Relaxed point defects in HfTaN (P4/nmm)

Each is one defect in a periodic cell, named by the atoms that it adds and removes. Nearby atoms may have rearranged, and its site needn't be the most stable one. Unless it was free, the lattice is the bulk crystal's, which may come from another functional.

One interstitial H atom (HHf16N16Ta16), relaxed in r2SCAN with the lattice free:
49
Lattice="-6.6138 -6.6083 -0.0034 -6.6138 6.6083 -0.0034 6.6098 0 -7.7414" pbc="T T T"
N -0.83 -4.132 -6.723
N -4.136 -0.829 -6.727
N -0.83 -0.828 -6.731
N 2.478 -0.827 -6.724
N -4.128 2.476 -6.734
N -0.832 2.476 -6.729
N 2.487 2.476 -6.713
N -0.83 5.78 -6.731
Hf -2.486 -2.481 -6.563
Hf 0.816 -2.469 -6.581
Hf -5.798 0.813 -6.584
Hf -2.473 0.816 -6.581
Hf 0.825 0.828 -6.554
Hf 4.128 0.825 -6.559
Hf -2.473 4.136 -6.581
Hf 0.825 4.124 -6.554
Ta -7.453 -0.837 -4.555
Ta -0.839 -0.819 -4.552
Ta -4.137 2.476 -4.6
Ta -4.138 -4.132 -4.536
Ta -0.834 -4.132 -4.549
Ta -4.139 -0.826 -4.545
Ta 2.475 -0.83 -4.542
Ta -0.827 2.476 -4.544
Ta -5.791 -2.477 -3.207
Ta -2.483 -2.478 -3.21
Ta -9.096 0.822 -3.214
Ta -5.8 0.799 -3.207
Ta -2.484 0.831 -3.213
Ta 0.823 0.821 -3.203
Ta -2.484 4.121 -3.213
Ta -5.8 4.154 -3.207
H -4.967 2.476 -2.911
Hf -7.444 -4.132 -1.176
Hf -4.132 -4.132 -1.179
Hf -10.747 -0.837 -1.178
Hf -7.442 -0.829 -1.189
Hf -4.133 -0.82 -1.175
Hf -0.828 -0.827 -1.186
Hf -7.44 2.476 -1.173
Hf -4.106 2.476 -1.148
N -5.786 -5.785 -1.032
N -9.09 -2.479 -1.025
N -5.786 -2.48 -1.032
N -2.479 -2.48 -1.035
N -9.093 0.823 -1.038
N -5.786 0.824 -1.017
N -2.476 0.823 -1.022
N -5.786 4.128 -1.017

One interstitial Cl atom (ClHf24N24Ta24), relaxed in r2SCAN with the lattice free:
73
Lattice="6.5825 0.0065 7.8775 6.5916 -0.0004 -7.8852 6.5917 9.9051 0.0006" pbc="T T T"
N 9.045 2.503 -6.847
N 12.362 9.125 -6.812
Hf 7.266 1.033 -6.657
Hf 10.672 7.457 -6.678
Ta 9.05 2.509 -4.654
Ta 9.003 5.812 -4.668
Ta 12.362 5.789 -4.658
Ta 12.367 9.118 -4.671
Ta 5.716 2.55 -4.631
Ta 10.691 7.46 -3.362
Ta 4.098 0.865 -3.319
Ta 7.406 0.868 -3.281
Ta 7.37 4.181 -3.298
Ta 10.684 4.165 -3.308
Ta 10.715 0.856 -3.219
Ta 14.007 7.452 -3.24
Hf 9.039 9.122 -1.558
Hf 5.746 2.525 -1.255
Hf 12.353 2.531 -1.253
Hf 9.027 5.819 -1.29
Hf 12.354 5.768 -1.348
Hf 12.314 9.136 -1.277
Hf 9.035 2.538 -1.231
Hf 5.775 5.756 -1.159
N 10.684 7.467 -1.215
Hf 15.605 9.154 -1.152
N 4.1 0.864 -1.091
N 7.396 0.873 -1.099
N 10.693 0.875 -1.062
N 13.989 4.143 -1.081
N 7.406 4.157 -1.086
N 10.683 4.155 -1.116
Hf 15.6 5.748 -1.141
N 7.402 7.461 -1.061
N 13.995 7.458 -1.097
N 4.092 4.136 -1.043
N 17.268 7.476 -0.91
N 12.366 5.773 0.938
Hf 10.876 7.271 0.891
Cl 9.044 9.127 0.944
N 5.783 2.539 0.989
N 9.041 2.513 1.001
N 12.3 2.547 0.999
N 5.728 5.77 1.045
N 9.052 5.815 0.964
N 15.615 5.808 1.049
N 12.337 9.114 0.961
N 15.613 9.129 1.044
Hf 7.388 0.877 1.109
Hf 10.671 0.896 1.127
Hf 7.414 4.126 1.138
Hf 10.691 4.135 1.081
Hf 13.983 7.457 1.069
Hf 4.248 1.017 1.156
Hf 4.109 4.161 1.159
Hf 13.943 4.191 1.151
Hf 7.266 7.312 1.154
N 10.666 7.488 2.924
Ta 9.132 5.901 3.15
Ta 12.242 9.035 3.132
Ta 5.76 2.52 3.233
Ta 9.048 2.526 3.204
Ta 12.239 5.894 3.187
Ta 15.588 9.121 3.18
Ta 9.154 9.022 3.403
Ta 7.361 0.858 4.565
Ta 7.437 4.166 4.583
Ta 10.662 4.201 4.644
Ta 13.919 7.471 4.608
Ta 10.72 7.443 4.968
Hf 9.031 2.478 6.68
N 7.399 0.872 6.827
Hf 12.408 9.164 6.77

One interstitial B atom (BHf24N24Ta24), relaxed in r2SCAN with the lattice free:
73
Lattice="6.5602 0 7.8837 6.5602 0 -7.8837 -6.5602 9.869 0.0001" pbc="T T T"
N 5.739 2.465 -6.842
N 2.465 5.758 -6.801
Hf 0.822 7.397 -6.714
Hf 4.116 4.128 -6.625
Ta 5.805 2.465 -4.682
Ta 2.465 9.077 -4.697
Ta 2.465 5.762 -4.615
Ta -0.782 9.037 -4.626
Ta 2.465 2.465 -4.55
Ta 4.154 0.816 -3.261
Ta 0.777 4.115 -3.261
Ta 4.154 4.115 -3.261
Ta 0.838 7.417 -3.252
Ta 4.092 7.417 -3.252
Ta 7.478 0.899 -3.188
Ta 7.478 4.032 -3.188
Hf 2.465 2.465 -1.294
Hf -0.839 5.762 -1.169
Hf 2.465 5.782 -1.192
Hf 5.77 5.762 -1.169
Hf -4.095 9.018 -1.192
Hf -0.79 9.037 -1.169
Hf 5.721 9.037 -1.169
N 0.805 0.81 -1.113
N 4.125 0.81 -1.113
Hf 5.786 2.465 -1.126
N 0.805 4.121 -1.113
N 4.125 4.121 -1.113
N -2.459 7.39 -1.055
N 0.83 7.409 -1.055
N 4.101 7.409 -1.055
Hf 2.465 9.063 -1.101
N 7.378 0.797 -0.981
N 10.673 0.797 -0.981
N 7.378 4.133 -0.981
Hf 9.025 2.465 -0.909
N 2.465 2.465 0.816
N 5.752 2.465 1.042
N -0.819 5.771 1.048
N 2.465 5.773 1.004
N 5.75 5.771 1.048
N -4.095 9.026 1.004
N -0.811 9.029 1.048
N 5.741 9.029 1.048
Hf 0.79 0.767 1.07
Hf 4.141 0.767 1.07
Hf 0.79 4.163 1.07
Hf 4.141 4.163 1.07
N 2.465 9.042 1.083
N 9.025 2.465 1.216
Hf -2.452 7.397 1.17
Hf 0.822 7.403 1.17
Hf 4.109 7.403 1.17
Hf 7.375 0.802 1.258
Hf 10.676 0.802 1.258
Hf 7.375 4.128 1.259
Ta 2.465 2.465 2.804
Ta 5.686 2.465 3.202
Ta 2.465 5.722 3.186
Ta -0.782 5.763 3.258
Ta 5.712 5.763 3.258
Ta -0.848 9.037 3.258
Ta 2.465 9.037 3.269
Ta 7.337 0.816 4.622
Ta 0.839 7.383 4.632
Ta 4.092 7.383 4.632
Ta 4.012 0.899 4.695
Ta 4.012 4.032 4.696
B 2.465 2.465 4.877
Hf 5.705 2.465 6.758
Hf 2.465 5.736 6.782
N 0.83 7.39 6.829
N 4.113 4.133 6.903

One interstitial C atom (CHf24N24Ta24), relaxed in r2SCAN with the lattice free:
73
Lattice="6.5558 0 7.8737 6.5557 0 -7.8737 -6.5557 9.8675 0.0001" pbc="T T T"
N 5.737 2.465 -6.83
N 2.464 5.759 -6.796
Hf 0.818 7.393 -6.703
Hf 4.106 4.124 -6.609
Ta 5.797 2.465 -4.675
Ta 2.464 9.074 -4.688
Ta 2.464 5.759 -4.608
Ta -0.781 9.041 -4.619
Ta 2.464 2.465 -4.547
Ta 4.15 0.817 -3.254
Ta 0.777 4.113 -3.254
Ta 4.15 4.113 -3.254
Ta 0.837 7.415 -3.251
Ta 4.09 7.415 -3.251
Ta 7.488 0.916 -3.195
Ta 7.488 4.014 -3.195
Hf 2.464 2.465 -1.275
Hf -0.843 5.759 -1.177
Hf 2.464 5.784 -1.189
Hf 5.77 5.759 -1.177
Hf -4.092 9.013 -1.189
Hf -0.786 9.038 -1.177
Hf 5.713 9.038 -1.177
N 0.804 0.81 -1.11
N 4.123 0.81 -1.11
Hf 5.78 2.465 -1.12
N 0.804 4.119 -1.11
N 4.123 4.119 -1.11
N -2.457 7.39 -1.054
N 0.829 7.407 -1.054
N 4.098 7.407 -1.054
Hf 2.464 9.058 -1.105
N 7.38 0.808 -0.989
N 10.658 0.808 -0.989
N 7.38 4.122 -0.989
Hf 9.019 2.465 -0.93
N 2.464 2.465 0.832
N 5.746 2.465 1.043
N -0.818 5.768 1.044
N 2.464 5.772 1.006
N 5.745 5.768 1.044
N -4.092 9.026 1.006
N -0.811 9.03 1.044
N 5.738 9.03 1.044
Hf 0.792 0.772 1.074
Hf 4.135 0.772 1.074
Hf 0.792 4.158 1.074
Hf 4.135 4.158 1.074
N 2.464 9.038 1.078
N 9.019 2.465 1.2
Hf -2.446 7.393 1.171
Hf 0.818 7.404 1.171
Hf 4.109 7.404 1.171
Hf 7.377 0.806 1.265
Hf 10.661 0.806 1.265
Hf 7.377 4.124 1.265
Ta 2.464 2.465 2.836
Ta 5.686 2.465 3.199
Ta 2.464 5.723 3.186
Ta -0.781 5.757 3.255
Ta 5.708 5.757 3.255
Ta -0.848 9.041 3.255
Ta 2.464 9.038 3.265
Ta 7.333 0.817 4.62
Ta 0.837 7.382 4.622
Ta 4.09 7.382 4.622
Ta 3.995 0.916 4.678
Ta 3.995 4.014 4.678
C 2.464 2.465 4.882
Hf 5.703 2.465 6.754
Hf 2.464 5.74 6.769
N 0.829 7.39 6.82
N 4.102 4.122 6.885

One interstitial O atom (Hf24N24OTa24), relaxed in r2SCAN with the lattice free:
73
Lattice="6.5635 0 7.8438 6.5634 0 -7.8438 -6.5635 9.8763 0.0001" pbc="T T T"
N 5.77 2.445 -6.84
N 2.466 5.755 -6.793
Hf 4.144 4.107 -6.653
Hf 0.828 7.409 -6.726
O 7.391 0.811 -4.944
Ta 5.819 2.402 -4.625
Ta 2.507 2.46 -4.614
Ta 2.46 5.764 -4.6
Ta -0.744 9.096 -4.625
Ta 2.4 9.096 -4.625
Ta 0.828 4.105 -3.252
Ta 4.159 0.811 -3.205
Ta 4.133 4.1 -3.244
Ta 7.391 4.076 -3.186
Ta 0.828 7.422 -3.186
Ta 4.086 7.398 -3.244
Ta 7.391 0.811 -2.893
Hf 2.478 2.476 -1.262
Hf -4.085 9.022 -1.262
Hf 5.741 9.022 -1.262
N 0.828 0.811 -1.194
Hf -0.825 5.743 -1.171
Hf 2.48 5.743 -1.171
Hf 5.739 5.755 -1.171
Hf 5.722 2.499 -1.083
Hf 9.061 2.499 -1.083
N 0.828 4.108 -1.072
Hf -0.842 8.999 -1.083
Hf 2.497 8.999 -1.083
N 4.11 0.811 -1.048
N 10.673 0.811 -1.048
N 4.108 4.112 -1.033
N 7.391 4.118 -1.011
N -2.455 7.386 -1.033
N 0.828 7.379 -1.011
N 4.111 7.386 -1.033
N 7.391 0.811 -0.886
Hf 0.828 0.811 0.86
N 2.449 2.445 1.004
N -4.114 9.053 1.004
N 5.77 9.053 1.004
Hf 4.066 0.811 1.119
Hf 10.716 0.811 1.119
N 5.73 2.466 1.095
N 9.052 2.466 1.095
Hf 0.828 4.089 1.118
N -0.81 5.743 1.051
N 2.466 5.743 1.051
N 5.753 5.755 1.051
N -0.833 9.032 1.095
N 2.489 9.032 1.095
Hf 7.391 0.811 1.228
Hf 4.075 4.107 1.191
Hf 7.391 4.14 1.18
Hf -2.489 7.391 1.191
Hf 0.828 7.358 1.18
Hf 4.144 7.391 1.191
Ta 2.4 2.402 3.219
Ta 5.711 2.46 3.23
Ta -0.805 5.734 3.244
Ta 2.46 5.734 3.244
Ta 5.758 5.764 3.244
Ta -0.852 9.038 3.23
Ta 2.507 9.038 3.23
Ta 7.391 0.811 4.537
Ta 4.06 0.811 4.638
Ta 4.086 4.1 4.6
Ta 0.828 7.393 4.592
Ta 4.133 7.398 4.6
Hf 5.741 2.476 6.581
Hf 2.48 5.755 6.673
N 4.111 4.112 6.81
N 0.828 7.389 6.772

One interstitial P atom (Hf24N24PTa24), relaxed in r2SCAN with the lattice free:
73
Lattice="6.569 0 7.9241 6.569 0 -7.9242 -6.569 9.8883 0.0001" pbc="T T T"
N 5.745 2.47 -6.88
N 2.469 5.765 -6.829
Hf 0.824 7.41 -6.75
Hf 4.13 4.144 -6.619
Ta 5.823 2.47 -4.704
Ta -0.799 9.038 -4.661
Ta 2.469 9.09 -4.735
Ta 2.469 5.786 -4.631
Ta 2.469 2.47 -4.54
Ta 4.164 0.808 -3.27
Ta 0.773 4.132 -3.27
Ta 4.164 4.132 -3.27
Ta 0.838 7.439 -3.261
Ta 4.099 7.439 -3.261
Ta 7.404 0.808 -3.246
Ta 7.404 4.133 -3.246
Hf 2.469 2.47 -1.331
Hf -0.85 5.774 -1.174
Hf 2.469 5.81 -1.2
Hf 5.788 5.774 -1.174
Hf -4.1 9.019 -1.2
Hf -0.781 9.054 -1.174
Hf 5.719 9.054 -1.174
N 0.802 0.803 -1.131
N 4.135 0.803 -1.131
Hf 5.826 2.47 -1.131
N 0.802 4.138 -1.131
N 4.135 4.138 -1.131
N -2.465 7.401 -1.058
N 0.833 7.427 -1.058
N 4.104 7.427 -1.058
Hf 2.469 9.106 -1.099
N 7.382 0.794 -0.956
N 10.693 0.794 -0.956
N 7.382 4.147 -0.956
Hf 9.038 2.47 -0.754
N 2.469 2.47 0.749
N 5.762 2.47 1.044
N -0.817 5.787 1.046
N 2.469 5.789 0.996
N 5.754 5.787 1.046
N -4.1 9.04 0.996
N -0.815 9.042 1.046
N 5.752 9.042 1.046
Hf 0.788 0.762 1.051
Hf 4.149 0.762 1.051
Hf 0.788 4.178 1.051
Hf 4.149 4.178 1.051
N 2.469 9.064 1.096
Hf -2.456 7.41 1.174
Hf 0.824 7.418 1.174
Hf 4.113 7.418 1.174
Hf 7.376 0.796 1.305
Hf 10.699 0.796 1.305
N 9.038 2.47 1.291
Hf 7.376 4.144 1.305
Ta 2.469 2.47 2.705
Ta 5.683 2.47 3.221
Ta 2.469 5.738 3.189
Ta -0.799 5.791 3.263
Ta 5.736 5.791 3.263
Ta -0.833 9.038 3.263
Ta 2.469 9.043 3.294
Ta 4.102 0.808 4.678
Ta 7.342 0.808 4.654
Ta 4.102 4.132 4.678
Ta 0.838 7.389 4.663
Ta 4.099 7.389 4.663
P 2.469 2.47 4.917
Hf 5.68 2.47 6.793
Hf 2.469 5.723 6.825
N 0.833 7.401 6.866
N 4.124 4.146 6.968

One interstitial Co atom (CoHf24N24Ta24), relaxed in r2SCAN with the lattice free:
73
Lattice="6.6315 0 7.7133 6.6315 -0.0001 -7.7133 -6.6315 10.0739 -0.0001" pbc="T T T"
N 5.56 2.516 -6.715
N 2.49 5.86 -6.692
Hf 4.1 4.238 -6.589
Hf 0.832 7.43 -6.567
Ta 5.887 2.516 -4.655
Ta 2.496 2.516 -4.549
Ta 2.49 5.853 -4.516
Ta -0.849 9.199 -4.509
Ta 2.513 9.199 -4.509
Ta 7.464 0.802 -3.184
Ta 4.163 0.858 -3.204
Ta 0.832 4.176 -3.164
Ta 4.163 4.175 -3.204
Ta 7.464 4.231 -3.184
Ta 0.832 7.545 -3.193
Ta 4.148 7.553 -3.202
Hf 2.517 2.516 -1.18
Hf 5.814 2.516 -1.161
Hf 9.114 2.516 -1.161
Hf -0.847 5.904 -1.197
Hf 2.511 5.904 -1.197
Hf 5.803 5.882 -1.176
Hf -4.12 9.203 -1.197
Hf -0.828 9.225 -1.176
Hf 2.493 9.225 -1.176
Hf 5.785 9.203 -1.197
N 4.164 0.825 -1.058
N 7.464 0.839 -1.053
N 10.763 0.825 -1.058
N 4.164 4.208 -1.058
N 7.464 4.194 -1.053
N 0.832 0.694 -1.032
N 0.832 4.339 -1.032
N -2.484 7.553 -1.044
N 0.832 7.584 -1.046
N 4.148 7.553 -1.044
Co 0.832 2.516 0.922
N 2.736 2.516 0.998
N 5.805 2.516 1.025
N 9.122 2.516 1.025
N 5.805 5.86 1.022
N -0.902 5.955 1.012
N 2.567 5.955 1.012
N -4.065 9.152 1.012
N -0.826 9.247 1.022
N 2.49 9.247 1.022
N 5.729 9.152 1.012
Hf 4.196 0.795 1.124
Hf 7.464 0.834 1.12
Hf 10.732 0.795 1.124
Hf 4.196 4.238 1.124
Hf 7.464 4.199 1.12
Hf -2.484 7.553 1.148
Hf 4.148 7.553 1.148
Hf 0.832 7.677 1.147
Hf 0.832 0.331 1.167
Hf 0.832 4.702 1.167
Ta 2.409 2.516 3.058
Ta 5.8 2.516 3.165
Ta -0.849 5.908 3.204
Ta 2.513 5.908 3.204
Ta 5.806 5.853 3.197
Ta -0.825 9.254 3.197
Ta 2.49 9.254 3.197
Ta 4.132 0.858 4.509
Ta 7.464 0.857 4.549
Ta 4.132 4.175 4.509
Ta 0.832 7.562 4.521
Ta 4.148 7.553 4.511
Hf 5.778 2.516 6.533
Hf 2.493 5.882 6.537
N 4.132 4.208 6.655
N 0.832 7.522 6.667

One interstitial F atom (FHf24N24Ta24), relaxed in r2SCAN with the lattice free:
73
Lattice="6.577 0 7.839 6.577 0 -7.839 -6.577 9.8908 0.0001" pbc="T T T"
N 2.479 5.788 -6.806
Hf 4.15 4.146 -6.67
Hf 0.838 7.447 -6.731
F 7.415 0.841 -5.043
Ta 2.516 2.492 -4.637
Ta 5.775 2.492 -4.62
Ta 2.479 5.799 -4.615
Ta -0.802 9.072 -4.62
Ta 2.477 9.072 -4.62
Ta 0.838 4.138 -3.27
Ta 4.173 0.837 -3.227
Ta 4.135 4.138 -3.248
Ta 7.415 4.107 -3.208
Ta 4.117 7.427 -3.248
Ta 0.838 7.458 -3.208
Ta 7.415 0.836 -2.928
N 0.838 0.836 -1.259
Hf 2.502 2.513 -1.273
Hf -4.075 9.051 -1.273
Hf 5.75 9.051 -1.273
Hf -0.816 5.775 -1.183
Hf 2.491 5.775 -1.183
Hf 5.761 5.789 -1.183
N 4.124 0.837 -1.068
N 10.705 0.837 -1.068
Hf 5.741 2.526 -1.104
Hf 9.088 2.526 -1.104
N 0.838 4.139 -1.093
Hf -0.836 9.038 -1.103
Hf 2.511 9.038 -1.103
N 4.126 4.143 -1.044
N 7.415 4.149 -1.033
N -2.451 7.421 -1.044
N 0.838 7.415 -1.033
N 4.126 7.421 -1.044
N 7.415 0.837 -0.935
Hf 0.838 0.836 0.735
N -0.773 2.459 1.006
N 2.448 2.459 1.006
N -0.804 5.776 1.033
N 2.479 5.776 1.033
N 5.773 5.788 1.033
N -4.128 9.105 1.006
N 5.804 9.105 1.006
Hf 4.078 0.837 1.108
Hf 10.751 0.837 1.108
N 5.753 2.496 1.07
N 9.076 2.496 1.07
Hf 0.838 4.117 1.108
N -0.824 9.068 1.07
N 2.499 9.068 1.07
Hf 7.415 0.837 1.191
Hf 4.103 4.146 1.169
Hf 7.415 4.171 1.16
Hf -2.474 7.418 1.169
Hf 0.838 7.393 1.16
Hf 4.149 7.418 1.169
Ta 2.477 2.492 3.219
Ta 5.736 2.492 3.202
Ta -0.804 5.765 3.224
Ta 2.479 5.765 3.224
Ta 5.773 5.799 3.224
Ta -0.841 9.072 3.202
Ta 2.516 9.072 3.202
Ta 7.415 0.837 4.504
Ta 4.079 0.837 4.612
Ta 4.118 4.138 4.591
Ta 0.838 7.426 4.569
Ta 4.135 7.427 4.591
Hf 5.75 2.513 6.566
Hf 2.491 5.789 6.656
N 0.838 7.425 6.746
N 4.126 4.143 6.795

One interstitial Fe atom (FeHf24N24Ta24), relaxed in r2SCAN with the lattice free:
73
Lattice="6.6297 0.0153 7.7184 6.6297 -0.0153 -7.7184 -6.6297 10.068 0.0184" pbc="T T T"
N 5.575 2.379 -6.735
N 2.487 5.833 -6.681
Hf 4.132 4.198 -6.581
Hf 0.832 7.448 -6.562
Ta 5.906 2.51 -4.674
Ta 2.501 2.503 -4.553
Ta 2.482 5.831 -4.511
Ta -0.825 9.196 -4.507
Ta 2.489 9.196 -4.507
Ta 4.177 0.85 -3.213
Ta 7.462 0.809 -3.181
Ta 4.16 4.158 -3.195
Ta 7.462 4.24 -3.164
Ta 0.832 7.528 -3.172
Ta 4.128 7.545 -3.186
Ta 0.832 4.152 -3.141
Hf 2.518 2.479 -1.191
Hf -0.845 5.879 -1.183
Hf 2.509 5.879 -1.183
Hf 5.8 5.87 -1.157
Hf -4.121 9.193 -1.18
Hf -0.829 9.217 -1.159
Hf 2.493 9.217 -1.159
Hf 5.785 9.193 -1.18
N 0.832 0.691 -1.065
N 4.176 0.808 -1.066
N 10.748 0.808 -1.066
Hf 5.815 2.51 -1.148
Hf 9.109 2.51 -1.148
N 7.462 0.832 -1.047
N 4.147 4.194 -1.044
N 7.462 4.188 -1.04
N 0.832 4.29 -0.981
N -2.486 7.546 -1.03
N 4.149 7.546 -1.03
N 0.832 7.571 -1.023
Fe 0.832 2.728 0.905
N 2.718 2.394 0.983
N 5.806 2.518 1.03
N 9.117 2.518 1.03
N 5.807 5.849 1.037
N -0.956 5.972 1.032
N 2.62 5.972 1.032
N -4.094 9.166 1.024
N -0.831 9.234 1.041
N 2.495 9.234 1.041
N 5.758 9.166 1.024
Hf 0.832 0.447 1.119
Hf 4.19 0.789 1.119
Hf 7.462 0.829 1.128
Hf 10.733 0.789 1.119
Hf 4.162 4.213 1.137
Hf 7.462 4.191 1.125
Hf -2.504 7.55 1.161
Hf 4.167 7.55 1.161
Hf 0.832 7.703 1.168
Hf 0.832 4.815 1.253
Ta 2.387 2.525 3.045
Ta 5.793 2.518 3.166
Ta 5.812 5.846 3.207
Ta -0.875 5.926 3.236
Ta 2.539 5.926 3.236
Ta -0.836 9.25 3.216
Ta 2.5 9.25 3.216
Ta 4.117 0.865 4.505
Ta 7.462 0.861 4.535
Ta 4.134 4.174 4.524
Ta 0.832 7.564 4.539
Ta 4.165 7.56 4.532
Hf 5.776 2.494 6.527
Hf 2.493 5.886 6.561
N 4.146 4.209 6.674
N 0.832 7.538 6.681
